Relaxed point defects in MgZrO3 (R-3)

Each is one defect in a periodic cell, named by the atoms that it adds and removes. Nearby atoms may have rearranged, and its site needn't be the most stable one. Unless it was free, the lattice is the bulk crystal's, which may come from another functional.

Zr in place of one Mg atom (Mg15O48Zr17, charge +2), loosely relaxed in r2SCAN:
80
Lattice="-5.3354 -9.2412 0 -10.6708 0 0 -5.3354 -3.0804 -9.415" pbc="T T T"
Mg -16.004 -9.242 -9.107
Mg -10.668 -9.214 -9.108
Mg -13.313 -4.636 -9.108
Mg -8.025 -4.635 -9.108
O -14.927 -10.793 -8.212
O -9.599 -10.782 -8.249
O -17.885 -9.396 -8.211
O -12.54 -9.399 -8.219
O -15.197 -7.535 -8.213
O -9.851 -7.533 -8.231
O -12.263 -6.182 -8.23
O -6.929 -6.164 -8.22
O -15.206 -4.776 -8.248
O -9.888 -4.768 -8.229
O -12.535 -2.924 -8.22
O -7.2 -2.925 -8.249
Zr -5.332 -3.08 -7.556
Zr -13.328 -7.704 -7.422
Zr -8.001 -7.692 -7.421
Zr -10.676 -3.084 -7.422
Zr -18.649 -10.764 -6.718
Zr -13.362 -10.777 -6.717
Zr -15.996 -6.189 -6.718
Zr -10.668 -6.164 -6.723
O -16.822 -10.947 -5.889
O -11.441 -10.95 -5.906
O -14.117 -9.099 -5.892
O -8.786 -9.1 -5.895
O -17.07 -7.68 -5.891
O -11.752 -7.67 -5.894
O -14.152 -6.323 -5.894
O -8.822 -6.346 -5.893
O -11.431 -4.471 -5.895
O -6.135 -4.436 -5.906
O -14.429 -3.098 -5.908
O -9.066 -3.066 -5.895
Mg -16.002 -9.242 -5.009
Mg -10.663 -9.154 -5.023
Mg -13.259 -4.671 -5.022
Mg -8.078 -4.663 -5.023
Mg -13.34 -7.71 -4.41
Mg -7.993 -7.702 -4.411
Mg -10.672 -3.075 -4.411
Zr -5.334 -3.081 -4.416
O -12.247 -9.278 -3.525
O -6.923 -9.245 -3.506
O -15.211 -7.861 -3.505
O -9.88 -7.862 -3.507
O -12.535 -5.993 -3.508
O -7.179 -5.968 -3.527
O -9.588 -4.629 -3.507
O -4.286 -4.632 -3.546
O -12.578 -3.237 -3.525
O -7.198 -3.206 -3.544
O -9.868 -1.376 -3.508
O -4.509 -1.4 -3.546
Zr -10.668 -6.162 -2.723
Zr -5.352 -6.209 -2.673
Zr -8.035 -1.498 -2.67
Zr -2.61 -1.532 -2.672
Zr -16.003 -9.246 -2.001
Zr -10.68 -9.214 -1.966
Zr -13.305 -4.627 -1.965
Zr -8.018 -4.646 -1.966
O -14.144 -9.402 -1.188
O -8.816 -9.412 -1.197
O -6.125 -7.551 -1.193
O -11.46 -7.545 -1.184
O -9.075 -6.156 -1.183
O -14.41 -6.142 -1.199
O -11.469 -4.784 -1.184
O -6.141 -4.774 -1.207
O -8.779 -2.934 -1.198
O -3.462 -2.935 -1.209
O -11.737 -1.534 -1.191
O -6.395 -1.535 -1.208
Mg -13.336 -7.692 -0.295
Mg -8.008 -7.708 -0.296
Mg -10.657 -3.085 -0.296
Mg -5.332 -3.081 -0.294

Zr in place of one Mg atom (Mg15O48Zr17, charge +1, atomic moments summing to 0.8 μB), loosely relaxed in r2SCAN:
80
Lattice="-5.3354 -9.2412 0 -10.6708 0 0 -5.3354 -3.0804 -9.415" pbc="T T T"
Mg -16.004 -9.242 -9.113
Mg -10.665 -9.232 -9.109
Mg -13.33 -4.628 -9.11
Mg -8.011 -4.625 -9.108
O -14.938 -10.788 -8.227
O -9.583 -10.776 -8.237
O -17.875 -9.39 -8.224
O -12.547 -9.385 -8.228
O -15.196 -7.546 -8.228
O -9.852 -7.537 -8.237
O -12.266 -6.179 -8.237
O -6.935 -6.177 -8.23
O -15.209 -4.792 -8.241
O -9.883 -4.769 -8.236
O -12.516 -2.923 -8.23
O -7.213 -2.917 -8.238
Zr -5.332 -3.08 -7.451
Zr -13.337 -7.7 -7.419
Zr -8.001 -7.7 -7.418
Zr -10.665 -3.081 -7.419
Zr -18.652 -10.766 -6.726
Zr -13.36 -10.776 -6.725
Zr -15.995 -6.186 -6.728
Zr -10.667 -6.163 -6.735
O -16.806 -10.944 -5.897
O -11.487 -10.853 -5.885
O -14.132 -9.086 -5.902
O -8.785 -9.101 -5.89
O -17.074 -7.697 -5.899
O -11.753 -7.66 -5.894
O -8.829 -6.353 -5.892
O -14.154 -6.321 -5.889
O -11.42 -4.476 -5.893
O -6.195 -4.522 -5.89
O -14.322 -3.112 -5.893
O -9.062 -3.063 -5.888
Mg -16.002 -9.242 -4.997
Mg -10.663 -9.138 -5.009
Mg -13.243 -4.677 -5.009
Mg -8.093 -4.672 -5.009
Zr -5.333 -3.082 -4.52
Mg -13.347 -7.709 -4.411
Mg -7.99 -7.706 -4.411
Mg -10.671 -3.067 -4.413
O -4.5 -1.376 -3.552
O -12.252 -9.262 -3.516
O -6.921 -9.237 -3.494
O -15.206 -7.869 -3.495
O -9.876 -7.853 -3.507
O -12.528 -6.001 -3.508
O -7.188 -5.98 -3.516
O -4.274 -4.655 -3.547
O -9.597 -4.626 -3.508
O -12.565 -3.24 -3.517
O -7.22 -3.208 -3.542
O -9.878 -1.374 -3.5
Zr -10.665 -6.159 -2.717
Zr -5.344 -6.206 -2.688
Zr -8.035 -1.506 -2.69
Zr -2.622 -1.531 -2.689
Zr -15.999 -9.246 -1.961
Zr -10.676 -9.225 -1.974
Zr -13.32 -4.626 -1.974
Zr -8.013 -4.637 -1.972
O -14.131 -9.403 -1.185
O -8.814 -9.41 -1.198
O -11.458 -7.548 -1.188
O -6.131 -7.542 -1.193
O -9.072 -6.152 -1.185
O -14.408 -6.147 -1.198
O -11.476 -4.785 -1.187
O -6.14 -4.778 -1.206
O -8.784 -2.93 -1.201
O -3.461 -2.932 -1.209
O -11.742 -1.544 -1.195
O -6.397 -1.538 -1.211
Mg -13.339 -7.695 -0.292
Mg -8.005 -7.711 -0.292
Mg -10.658 -3.083 -0.294
Mg -5.332 -3.081 -0.309
